Relaxed structures from a DFT study of interstitial N at the coincidence interface of RuAl(110) with Ti(0001)

They can include metastable forms and reference structures, such as a clean host or a free molecule. Learned potentials proposed many of the starting structures, and made any amorphous part.

A periodic cell (Al60NRu60Ti72), relaxed in r2SCAN with the first 38 atoms held:
193
Lattice="8.9482 4.2182 0 -2.9827 12.6547 0 -0.1492 -0.9537 22.2344" pbc="T T T"
Ti 2.856 1.254 19.24
Ti 2.778 13.701 19.25
Ti -0.05 1.439 19.283
Ti -1.22 3.969 19.327
Ti 4.975 8.47 19.323
Ti 6.72 10.925 19.283
Ti 3.974 11.203 19.319
Ti 5.659 13.474 19.33
Ti 6.041 5.853 19.366
Ti 3.259 6.085 19.406
Ti 0.498 6.358 19.377
Ti 2.273 8.807 19.404
Ti -0.477 9.043 19.405
Ti 7.348 3.346 19.546
Ti 4.458 3.516 19.536
Ti 1.592 3.727 19.467
Ti 1.17 11.446 19.471
Ti -1.696 11.624 19.53
Ru 5.856 7.551 21.419
Ru 5.816 11.782 21.43
Ru -0.094 3.385 21.458
Ru 2.894 3.369 21.535
Ru -0.136 7.584 21.454
Ru 2.866 7.565 21.456
Ru -0.166 11.747 21.544
Ru 2.815 11.728 21.479
Ru -0.139 -0.886 21.566
Ru 5.859 3.344 21.566
Al 1.38 1.241 21.705
Al 4.337 1.221 21.696
Al -1.605 5.46 21.748
Al 4.301 13.88 21.736
Al 4.407 5.44 21.793
Al 7.379 5.45 21.752
Al 1.424 5.458 21.792
Al -1.681 9.682 21.786
Al 1.304 9.677 21.804
Al 4.324 9.673 21.759
Ru 0.041 2.198 1.52
Ru 3.009 2.188 1.503
Al 1.529 4.301 1.508
Al 4.51 4.295 1.533
Al 7.483 4.295 1.542
Ru 0.029 6.409 1.536
Ru 6.016 6.414 1.544
Al -1.479 8.512 1.496
Al 1.517 8.516 1.502
Al 4.509 8.519 1.492
Al 7.497 8.522 1.488
Ru 5.992 10.624 1.53
Al -1.475 12.734 1.536
Al 1.508 12.729 1.512
Al 4.487 12.727 1.492
Ru 2.994 14.832 1.514
Ru 5.966 14.833 1.541
Ru 3.028 6.409 1.557
Ru 0.004 10.621 1.563
Ru 3.004 10.624 1.552
Ru 0.027 0.079 3.629
Al 1.528 2.19 3.643
Al 4.5 2.189 3.643
Ru 0.037 4.303 3.609
Ru 3.017 4.3 3.62
Ru 5.998 4.296 3.628
Ru 0.028 8.517 3.614
Ru 3.017 8.52 3.614
Ru 6.002 8.524 3.606
Ru 0.027 12.733 3.622
Ru 3.008 12.733 3.614
Ru 5.991 12.732 3.612
Al -1.461 6.411 3.658
Al 1.524 6.411 3.659
Al 4.52 6.412 3.661
Al 7.499 6.411 3.655
Al -1.476 10.623 3.672
Al 1.517 10.623 3.676
Al 4.507 10.626 3.668
Al 4.493 14.842 3.658
Ru 0.035 2.197 5.749
Ru 3.017 2.195 5.747
Al 1.538 4.306 5.716
Al 4.513 4.304 5.729
Al 7.484 4.303 5.735
Ru 3.028 6.418 5.748
Al -1.452 8.524 5.725
Al 1.527 8.528 5.725
Al 4.519 8.529 5.718
Al 7.502 8.526 5.701
Al -1.471 12.738 5.725
Al 1.514 12.735 5.714
Al 4.506 12.74 5.714
Ru 0.037 6.415 5.756
Ru 6.005 6.417 5.757
Ru 0.026 10.626 5.777
Ru 3.02 10.629 5.775
Ru 6.009 10.639 5.772
Ru 3.011 14.848 5.755
Ru 5.994 14.846 5.768
Al 1.524 2.181 7.828
Al 4.497 2.193 7.848
Ru 0.055 4.312 7.828
Al 1.546 6.417 7.83
Al 7.501 6.41 7.849
Ru 3.043 8.516 7.848
Ru 6.044 8.534 7.824
Ru 0.013 12.731 7.838
Ru 3.005 12.738 7.821
Ru 6.001 12.743 7.841
Ru 0.018 0.073 7.864
Ru 3.037 4.311 7.855
Ru 5.998 4.301 7.871
Al -1.426 6.426 7.895
Al 4.527 6.419 7.859
Ru 0.043 8.52 7.869
Al -1.465 10.625 7.894
Al 1.527 10.626 7.884
Al 4.522 10.631 7.883
Al 4.499 14.845 7.87
Al 1.545 4.197 9.805
Al 4.596 8.543 9.824
Al 4.464 12.748 9.822
Al 1.479 12.756 9.821
Al 4.521 4.324 9.913
Al 7.463 4.296 9.911
Al -1.459 8.541 9.875
Al 7.575 8.537 9.854
Al 1.583 8.583 9.875
Al -1.512 12.746 9.87
Ru 0.032 2.193 10.062
Ru 2.998 2.182 10.063
Ru 0.14 6.484 10.128
Ru 3.042 6.494 10.067
Ru 6.028 6.452 10.067
Ru 2.98 14.825 10.083
Ru 6.047 10.624 10.17
Ru 0.026 10.665 10.192
Ru 3.032 10.661 10.164
Ru 5.968 14.814 10.164
N 1.634 5.499 11.224
Ti 4.383 2.031 12.085
Ti 1.495 2.113 12.118
Ti 7.554 6.568 12.082
Ti 4.669 6.746 12.129
Ti 6.311 9.129 12.232
Ti 3.572 9.394 12.215
Ti 5.355 11.827 12.244
Ti 2.596 12.108 12.229
Ti -0.173 12.333 12.245
Ti 4.265 14.471 12.155
Ti -0.057 -0.134 12.33
Ti 3.037 4.482 12.322
Ti -0.901 7.23 12.316
Ti 0.867 9.736 12.293
Ti -1.875 9.993 12.302
Ti 5.983 4.296 12.376
Ti 0.209 4.652 12.368
Ti 1.843 7.061 12.439
Ti 2.88 1.264 14.522
Ti 0.01 1.507 14.532
Ti 5.521 13.435 14.54
Ti 2.721 13.707 14.508
Ti 7.377 3.356 14.634
Ti 4.5 3.58 14.629
Ti 1.671 3.789 14.636
Ti 6.146 5.943 14.554
Ti 3.343 6.113 14.597
Ti 7.751 8.222 14.613
Ti 4.939 8.441 14.582
Ti -0.603 8.916 14.585
Ti 6.633 10.805 14.597
Ti 3.857 11.065 14.564
Ti 1.051 11.334 14.617
Ti -1.718 11.586 14.624
Ti 0.478 6.33 14.671
Ti 2.185 8.742 14.665
Ti 4.325 1.961 16.977
Ti 1.456 2.173 16.994
Ti 7.57 6.603 16.997
Ti 4.783 6.857 17.015
Ti -0.801 7.385 17.026
Ti 6.457 9.245 17.021
Ti 3.672 9.512 17.017
Ti 0.869 9.737 17.047
Ti -1.923 9.947 17.036
Ti 5.317 11.851 16.983
Ti 2.503 12.052 17.009
Ti 4.197 14.393 17.006
Ti -0.142 -0.194 17.095
Ti 5.968 4.249 17.114
Ti 3.139 4.492 17.111
Ti 0.323 4.746 17.09
Ti 2 7.121 17.068
Ti -0.303 12.256 17.068

A periodic cell (Al60NRu60Ti72), relaxed in r2SCAN with the first 38 atoms held:
193
Lattice="8.9482 4.2182 0 -2.9827 12.6547 0 -0.1492 -0.9537 22.2344" pbc="T T T"
Ti 2.856 1.254 19.24
Ti 2.778 13.701 19.25
Ti -0.05 1.439 19.283
Ti -1.22 3.969 19.327
Ti 4.975 8.47 19.323
Ti 6.72 10.925 19.283
Ti 3.974 11.203 19.319
Ti 5.659 13.474 19.33
Ti 6.041 5.853 19.366
Ti 3.259 6.085 19.406
Ti 0.498 6.358 19.377
Ti 2.273 8.807 19.404
Ti -0.477 9.043 19.405
Ti 7.348 3.346 19.546
Ti 4.458 3.516 19.536
Ti 1.592 3.727 19.467
Ti 1.17 11.446 19.471
Ti -1.696 11.624 19.53
Ru 5.856 7.551 21.419
Ru 5.816 11.782 21.43
Ru -0.094 3.385 21.458
Ru 2.894 3.369 21.535
Ru -0.136 7.584 21.454
Ru 2.866 7.565 21.456
Ru -0.166 11.747 21.544
Ru 2.815 11.728 21.479
Ru -0.139 -0.886 21.566
Ru 5.859 3.344 21.566
Al 1.38 1.241 21.705
Al 4.337 1.221 21.696
Al -1.605 5.46 21.748
Al 4.301 13.88 21.736
Al 4.407 5.44 21.793
Al 7.379 5.45 21.752
Al 1.424 5.458 21.792
Al -1.681 9.682 21.786
Al 1.304 9.677 21.804
Al 4.324 9.673 21.759
Ru 0.037 2.188 1.519
Ru 3.004 2.177 1.503
Al 1.521 4.292 1.508
Al 4.504 4.284 1.531
Al 7.479 4.285 1.539
Ru 0.024 6.397 1.539
Ru 6.01 6.404 1.545
Al -1.484 8.502 1.495
Al 1.511 8.506 1.503
Al 4.505 8.509 1.493
Al 7.489 8.512 1.488
Ru 5.987 10.613 1.532
Al -1.479 12.724 1.534
Al 1.503 12.72 1.513
Al 4.481 12.717 1.49
Ru 2.989 14.822 1.512
Ru 5.962 14.822 1.539
Ru 3.022 6.399 1.558
Ru 0 10.609 1.562
Ru 3 10.611 1.552
Ru 0.019 0.059 3.624
Al 1.515 2.171 3.644
Al 4.489 2.168 3.642
Ru 0.022 4.285 3.612
Ru 3.005 4.281 3.618
Ru 5.987 4.278 3.623
Ru 0.018 8.496 3.613
Ru 3.008 8.5 3.614
Ru 5.993 8.504 3.611
Ru 0.017 12.712 3.622
Ru 2.999 12.711 3.614
Ru 5.978 12.712 3.609
Al -1.468 6.391 3.667
Al 1.512 6.392 3.664
Al 4.506 6.391 3.663
Al 7.492 6.391 3.653
Al -1.484 10.602 3.67
Al 1.507 10.603 3.674
Al 4.496 10.605 3.672
Al 4.483 14.822 3.653
Ru 2.997 2.167 5.745
Al 1.515 4.279 5.707
Al 4.5 4.276 5.72
Al 7.476 4.274 5.721
Ru 5.995 6.388 5.748
Al -1.473 8.495 5.715
Al 1.518 8.497 5.724
Al 4.504 8.5 5.723
Al 7.486 8.501 5.72
Al -1.483 12.71 5.721
Al 1.5 12.709 5.715
Al 4.489 12.707 5.713
Ru 3 14.818 5.749
Ru 0.019 2.17 5.754
Ru 0.029 6.394 5.775
Ru 3.005 6.388 5.757
Ru 0.014 10.598 5.773
Ru 2.999 10.598 5.777
Ru 5.993 10.603 5.777
Ru 5.978 14.816 5.762
Al 4.482 2.142 7.825
Al 1.506 2.155 7.842
Ru 0.053 4.281 7.835
Ru 3.006 4.276 7.835
Ru 5.995 4.266 7.848
Al 4.509 6.375 7.831
Ru 0.019 8.491 7.849
Ru 6.012 8.478 7.85
Ru -0.008 12.692 7.839
Ru 2.983 12.696 7.827
Ru 5.981 12.703 7.833
Ru 0.003 0.041 7.853
Al -1.456 6.377 7.891
Al 1.536 6.39 7.899
Al 7.479 6.378 7.859
Ru 3.01 8.48 7.858
Al -1.488 10.589 7.885
Al 1.503 10.589 7.893
Al 4.5 10.587 7.882
Al 4.482 14.804 7.863
Al 4.492 4.126 9.791
Al 7.551 8.49 9.839
Al 1.442 12.713 9.832
Al 4.447 12.702 9.821
Al 1.56 4.275 9.872
Al 7.467 4.262 9.897
Al -1.494 8.485 9.853
Al 1.532 8.504 9.872
Al 4.557 8.516 9.858
Al -1.534 12.697 9.871
Ru 2.969 2.14 10.053
Ru 0.015 2.174 10.054
Ru 3.092 6.437 10.126
Ru 5.982 6.42 10.08
Ru 2.967 14.772 10.075
Ru 5.947 14.772 10.134
Ru 0.069 6.383 10.182
Ru -0.007 10.596 10.196
Ru 2.996 10.616 10.168
Ru 6.001 10.597 10.165
N 4.556 5.397 11.219
Ti 4.39 1.983 12.121
Ti 1.51 2.208 12.07
Ti 7.565 6.598 12.106
Ti 4.279 14.509 12.13
Ti 6.386 9.213 12.218
Ti 3.639 9.485 12.244
Ti 2.644 12.148 12.212
Ti -0.056 -0.089 12.349
Ti 5.941 4.337 12.301
Ti 3.115 4.512 12.35
Ti 0.227 4.74 12.283
Ti 1.919 7.026 12.3
Ti -0.81 7.329 12.307
Ti 0.931 9.761 12.317
Ti -1.84 10.045 12.255
Ti 5.405 11.893 12.255
Ti -0.166 12.349 12.263
Ti 4.717 6.915 12.466
Ti 2.869 1.303 14.514
Ti 0.06 1.548 14.53
Ti 5.556 13.498 14.536
Ti 2.749 13.718 14.515
Ti 7.359 3.389 14.611
Ti 4.533 3.616 14.628
Ti 1.676 3.81 14.613
Ti -1.178 4.031 14.573
Ti 6.207 5.923 14.586
Ti 0.533 6.384 14.637
Ti 2.236 8.695 14.609
Ti -0.591 8.98 14.586
Ti 6.695 10.852 14.595
Ti 3.862 11.116 14.577
Ti 1.102 11.377 14.598
Ti -1.699 11.593 14.628
Ti 3.306 6.134 14.669
Ti 5.019 8.575 14.671
Ti 4.331 1.973 16.978
Ti 1.467 2.189 16.996
Ti 7.586 6.628 16.999
Ti 4.799 6.87 17.041
Ti -0.787 7.408 17.029
Ti 6.489 9.275 17.035
Ti 3.668 9.526 17.019
Ti 0.887 9.754 17.037
Ti -1.915 9.96 17.04
Ti 5.328 11.859 16.972
Ti 2.51 12.072 17.021
Ti 4.208 14.408 17
Ti -0.138 -0.18 17.088
Ti 5.974 4.263 17.105
Ti 3.144 4.497 17.118
Ti 0.34 4.768 17.071
Ti 2.006 7.147 17.071
Ti -0.297 12.265 17.061

A periodic cell (Al60NRu60Ti72), relaxed in r2SCAN with the first 38 atoms held:
193
Lattice="8.9482 4.2182 0 -2.9827 12.6547 0 -0.1492 -0.9537 22.2344" pbc="T T T"
Ti 2.856 1.254 19.24
Ti 2.778 13.701 19.25
Ti -0.05 1.439 19.283
Ti -1.22 3.969 19.327
Ti 4.975 8.47 19.323
Ti 6.72 10.925 19.283
Ti 3.974 11.203 19.319
Ti 5.659 13.474 19.33
Ti 6.041 5.853 19.366
Ti 3.259 6.085 19.406
Ti 0.498 6.358 19.377
Ti 2.273 8.807 19.404
Ti -0.477 9.043 19.405
Ti 7.348 3.346 19.546
Ti 4.458 3.516 19.536
Ti 1.592 3.727 19.467
Ti 1.17 11.446 19.471
Ti -1.696 11.624 19.53
Ru 5.856 7.551 21.419
Ru 5.816 11.782 21.43
Ru -0.094 3.385 21.458
Ru 2.894 3.369 21.535
Ru -0.136 7.584 21.454
Ru 2.866 7.565 21.456
Ru -0.166 11.747 21.544
Ru 2.815 11.728 21.479
Ru -0.139 -0.886 21.566
Ru 5.859 3.344 21.566
Al 1.38 1.241 21.705
Al 4.337 1.221 21.696
Al -1.605 5.46 21.748
Al 4.301 13.88 21.736
Al 4.407 5.44 21.793
Al 7.379 5.45 21.752
Al 1.424 5.458 21.792
Al -1.681 9.682 21.786
Al 1.304 9.677 21.804
Al 4.324 9.673 21.759
Ru 0.048 2.209 1.519
Ru 3.016 2.199 1.503
Al 1.537 4.311 1.51
Al 4.516 4.305 1.535
Al 7.489 4.306 1.542
Ru 0.037 6.42 1.536
Ru 6.021 6.424 1.544
Al -1.471 8.523 1.495
Al 1.522 8.527 1.501
Al 4.519 8.529 1.491
Al 7.506 8.531 1.487
Ru 5.999 10.636 1.528
Al -1.468 12.744 1.534
Al 1.516 12.739 1.512
Al 4.494 12.738 1.491
Ru 3 14.842 1.515
Ru 5.971 14.845 1.541
Ru 3.034 6.421 1.556
Ru 0.01 10.633 1.564
Ru 3.011 10.634 1.55
Ru 0.039 0.101 3.627
Al 1.541 2.212 3.643
Al 4.514 2.208 3.647
Ru 0.052 4.323 3.612
Ru 3.03 4.318 3.625
Ru 6.007 4.316 3.631
Ru 0.04 8.538 3.614
Ru 3.03 8.54 3.608
Ru 6.02 8.543 3.604
Ru 0.039 12.754 3.62
Ru 3.025 12.753 3.617
Ru 6.004 12.753 3.612
Al -1.446 6.43 3.653
Al 1.542 6.432 3.657
Al 4.53 6.432 3.662
Al 7.512 6.431 3.654
Al -1.463 10.645 3.675
Al 1.533 10.645 3.673
Al 4.519 10.646 3.66
Al 4.505 14.863 3.659
Ru 0.056 2.226 5.748
Al 1.552 4.335 5.728
Al 4.526 4.333 5.74
Al 7.497 4.332 5.734
Ru 0.065 6.448 5.747
Al -1.441 8.557 5.725
Al 1.554 8.559 5.718
Al 4.541 8.555 5.7
Al 7.529 8.554 5.711
Al -1.452 12.766 5.72
Al 1.539 12.769 5.713
Al 4.537 12.771 5.725
Ru 3.033 2.225 5.751
Ru 3.043 6.447 5.757
Ru 6.023 6.446 5.753
Ru 0.053 10.657 5.773
Ru 3.045 10.668 5.771
Ru 6.024 10.662 5.754
Ru 3.032 14.877 5.76
Ru 6.009 14.876 5.772
Al 1.54 2.236 7.842
Al 7.521 6.44 7.834
Al -1.411 6.459 7.827
Ru 0.084 8.559 7.848
Ru 3.087 8.576 7.823
Ru 6.054 8.567 7.823
Ru 0.042 12.776 7.824
Ru 3.038 12.78 7.829
Ru 0.039 0.115 7.851
Al 4.525 2.233 7.855
Ru 3.048 4.345 7.875
Ru 6.015 4.334 7.878
Ru 0.084 4.354 7.853
Al 1.578 6.463 7.856
Al 4.549 6.452 7.856
Al -1.436 10.668 7.884
Al 1.559 10.672 7.882
Al 4.565 10.683 7.892
Ru 6.034 12.778 7.871
Al 4.526 14.884 7.882
Al 7.55 8.477 9.809
Al 1.64 8.605 9.828
Al 4.636 8.591 9.845
Al -1.477 12.803 9.836
Al 1.506 12.805 9.814
Al 1.58 4.385 9.911
Al 4.524 4.35 9.927
Al 7.48 4.351 9.901
Al -1.376 8.648 9.876
Al 4.51 12.8 9.855
Ru 0.106 6.559 10.047
Ru 0.058 2.243 10.062
Ru 3.012 2.231 10.057
Ru 3.088 6.518 10.081
Ru 6.044 6.468 10.072
Ru 6.148 10.754 10.128
Ru 3.012 14.856 10.118
Ru 0.078 10.73 10.179
Ru 3.085 10.676 10.164
Ru 6.009 14.908 10.188
N -1.282 5.588 11.22
Ti 4.364 1.982 12.1
Ti 1.483 2.162 12.067
Ti 7.539 6.44 12.121
Ti 4.646 6.699 12.102
Ti 1.777 6.888 12.161
Ti 3.455 9.278 12.219
Ti 0.746 9.578 12.241
Ti 2.513 12.025 12.225
Ti -0.245 12.271 12.238
Ti 4.21 14.392 12.234
Ti -0.053 -0.179 12.282
Ti 0.133 4.603 12.323
Ti -1.963 9.925 12.31
Ti 5.199 11.645 12.295
Ti 5.979 4.234 12.368
Ti 3.068 4.44 12.383
Ti -1.029 7.188 12.401
Ti 6.256 8.991 12.378
Ti 2.841 1.228 14.508
Ti 0.013 1.441 14.528
Ti 5.484 13.343 14.547
Ti 2.666 13.631 14.514
Ti 7.358 3.333 14.622
Ti 4.502 3.533 14.643
Ti 1.633 3.744 14.63
Ti 6.087 5.901 14.555
Ti 3.28 6.107 14.576
Ti 0.479 6.277 14.591
Ti 7.75 8.174 14.631
Ti 4.883 8.399 14.643
Ti 2.094 8.616 14.602
Ti -0.657 8.909 14.632
Ti 6.569 10.737 14.639
Ti 3.775 10.992 14.581
Ti 1.009 11.255 14.593
Ti -1.784 11.522 14.643
Ti 4.306 1.939 16.982
Ti 1.444 2.151 16.985
Ti 7.555 6.575 16.998
Ti 4.76 6.822 17.017
Ti 1.975 7.095 17.04
Ti -0.807 7.35 17.022
Ti 3.635 9.476 17.012
Ti 0.861 9.717 17.044
Ti -1.944 9.915 17.038
Ti 5.296 11.821 16.989
Ti 2.482 12.034 17.015
Ti 4.186 14.373 17.006
Ti -0.154 -0.213 17.096
Ti 5.958 4.226 17.116
Ti 3.13 4.47 17.119
Ti 0.315 4.735 17.079
Ti 6.435 9.21 17.05
Ti -0.317 12.232 17.057

A periodic cell (Al60NRu60Ti72), relaxed in r2SCAN with the first 38 atoms held:
193
Lattice="8.9482 4.2182 0 -2.9827 12.6547 0 -0.1492 -0.9537 22.2344" pbc="T T T"
Ti 2.856 1.254 19.24
Ti 2.778 13.701 19.25
Ti -0.05 1.439 19.283
Ti -1.22 3.969 19.327
Ti 4.975 8.47 19.323
Ti 6.72 10.925 19.283
Ti 3.974 11.203 19.319
Ti 5.659 13.474 19.33
Ti 6.041 5.853 19.366
Ti 3.259 6.085 19.406
Ti 0.498 6.358 19.377
Ti 2.273 8.807 19.404
Ti -0.477 9.043 19.405
Ti 7.348 3.346 19.546
Ti 4.458 3.516 19.536
Ti 1.592 3.727 19.467
Ti 1.17 11.446 19.471
Ti -1.696 11.624 19.53
Ru 5.856 7.551 21.419
Ru 5.816 11.782 21.43
Ru -0.094 3.385 21.458
Ru 2.894 3.369 21.535
Ru -0.136 7.584 21.454
Ru 2.866 7.565 21.456
Ru -0.166 11.747 21.544
Ru 2.815 11.728 21.479
Ru -0.139 -0.886 21.566
Ru 5.859 3.344 21.566
Al 1.38 1.241 21.705
Al 4.337 1.221 21.696
Al -1.605 5.46 21.748
Al 4.301 13.88 21.736
Al 4.407 5.44 21.793
Al 7.379 5.45 21.752
Al 1.424 5.458 21.792
Al -1.681 9.682 21.786
Al 1.304 9.677 21.804
Al 4.324 9.673 21.759
Ru 0.034 2.182 1.52
Ru 3.002 2.172 1.502
Al 1.519 4.286 1.509
Al 4.5 4.278 1.532
Al 7.475 4.279 1.538
Ru 0.023 6.389 1.541
Ru 6.008 6.397 1.546
Al -1.486 8.495 1.493
Al 1.509 8.499 1.502
Al 4.504 8.503 1.494
Al 7.49 8.505 1.49
Ru 5.986 10.605 1.532
Al -1.482 12.718 1.533
Al 1.502 12.713 1.511
Al 4.48 12.711 1.49
Ru 2.986 14.815 1.513
Ru 5.96 14.816 1.538
Ru 3.021 6.391 1.561
Ru -0.001 10.602 1.56
Ru 2.999 10.603 1.551
Ru 0.013 0.047 3.62
Al 1.515 2.158 3.641
Al 4.482 2.157 3.642
Ru 0.022 4.272 3.617
Ru 2.998 4.27 3.622
Ru 5.981 4.266 3.622
Ru 0.013 8.482 3.611
Ru 3.005 8.487 3.613
Ru 5.992 8.49 3.612
Ru 0.015 12.699 3.616
Ru 2.996 12.698 3.612
Ru 5.977 12.698 3.608
Al -1.47 6.376 3.67
Al 1.512 6.379 3.673
Al 4.501 6.379 3.669
Al 7.485 6.378 3.655
Al -1.487 10.589 3.665
Al 1.504 10.589 3.671
Al 4.494 10.591 3.669
Al 4.479 14.808 3.652
Ru 0.02 2.15 5.746
Al 1.512 4.265 5.729
Al 4.487 4.26 5.717
Al 7.468 4.255 5.718
Al -1.478 8.472 5.715
Al 1.507 8.479 5.715
Al 4.501 8.48 5.721
Al 7.488 8.483 5.724
Al -1.482 12.692 5.706
Al 1.494 12.693 5.707
Al 4.485 12.692 5.711
Ru 2.987 14.802 5.745
Ru 2.989 2.152 5.752
Ru 0.026 6.37 5.782
Ru 3.007 6.375 5.776
Ru 5.984 6.37 5.756
Ru 0.009 10.579 5.768
Ru 2.997 10.582 5.772
Ru 5.984 10.583 5.777
Ru 5.978 14.797 5.755
Ru 0.013 0.014 7.832
Al 4.47 2.135 7.839
Ru 5.969 4.247 7.84
Al 7.483 6.345 7.83
Ru 0.017 8.465 7.848
Ru 2.999 8.468 7.84
Ru 6 8.455 7.847
Ru -0.014 12.675 7.827
Ru 2.968 12.672 7.819
Ru 5.975 12.674 7.836
Al 4.474 14.763 7.828
Al 1.491 2.138 7.857
Ru 0.043 4.24 7.865
Ru 3.017 4.261 7.854
Al -1.462 6.347 7.887
Al 1.523 6.358 7.902
Al 4.511 6.365 7.897
Al -1.488 10.558 7.879
Al 1.492 10.566 7.89
Al 4.49 10.567 7.886
Al 7.457 4.06 9.771
Al 4.544 8.473 9.838
Al 1.425 12.684 9.827
Al 4.415 12.679 9.814
Al 4.5 4.249 9.893
Al 1.564 4.251 9.875
Al -1.493 8.448 9.854
Al 1.519 8.466 9.867
Al 7.534 8.469 9.862
Al -1.517 12.672 9.857
Ru 2.958 2.136 10.046
Ru -0.019 2.143 10.091
Ru 6.063 6.384 10.115
Ru 2.939 14.748 10.054
Ru 5.947 14.716 10.118
Ru 0.038 6.349 10.194
Ru 3.057 6.403 10.168
Ru -0.012 10.565 10.185
Ru 2.979 10.583 10.17
Ru 5.986 10.57 10.162
N 7.492 5.292 11.21
Ti 4.413 2.062 12.057
Ti 1.521 2.236 12.095
Ti 4.296 14.488 12.144
Ti 4.74 6.818 12.212
Ti 6.403 9.248 12.223
Ti 3.675 9.466 12.248
Ti -1.823 10.077 12.239
Ti 5.439 11.93 12.218
Ti 2.655 12.153 12.213
Ti -0.089 -0.032 12.266
Ti 6.033 4.36 12.323
Ti 3.111 4.551 12.349
Ti 0.259 4.807 12.263
Ti 1.957 7.065 12.325
Ti -0.781 7.373 12.338
Ti 0.962 9.805 12.304
Ti -0.151 12.386 12.277
Ti 7.597 6.766 12.487
Ti 2.921 1.348 14.505
Ti 3.906 11.131 14.549
Ti 5.571 13.494 14.535
Ti 2.743 13.742 14.497
Ti 0.112 1.511 14.577
Ti 7.4 3.424 14.608
Ti 4.553 3.61 14.608
Ti 1.654 3.827 14.596
Ti 6.131 5.939 14.634
Ti 3.365 6.192 14.631
Ti 5.059 8.481 14.587
Ti 2.231 8.743 14.618
Ti -0.569 9.031 14.591
Ti 6.667 10.888 14.602
Ti 1.111 11.378 14.608
Ti -1.717 11.628 14.597
Ti -1.104 4.183 14.686
Ti 0.588 6.409 14.655
Ti 4.341 1.978 16.982
Ti 1.48 2.209 17.004
Ti 7.59 6.636 17.02
Ti 4.801 6.891 17.037
Ti -0.784 7.407 17.014
Ti 6.472 9.286 17.036
Ti 3.687 9.533 16.997
Ti 0.894 9.76 17.047
Ti -1.909 9.975 17.034
Ti 5.331 11.879 16.985
Ti 2.517 12.075 17.009
Ti 4.208 14.418 16.996
Ti -0.133 -0.176 17.084
Ti 5.979 4.267 17.106
Ti 3.156 4.509 17.109
Ti 0.364 4.792 17.094
Ti 2.015 7.162 17.082
Ti -0.298 12.276 17.052
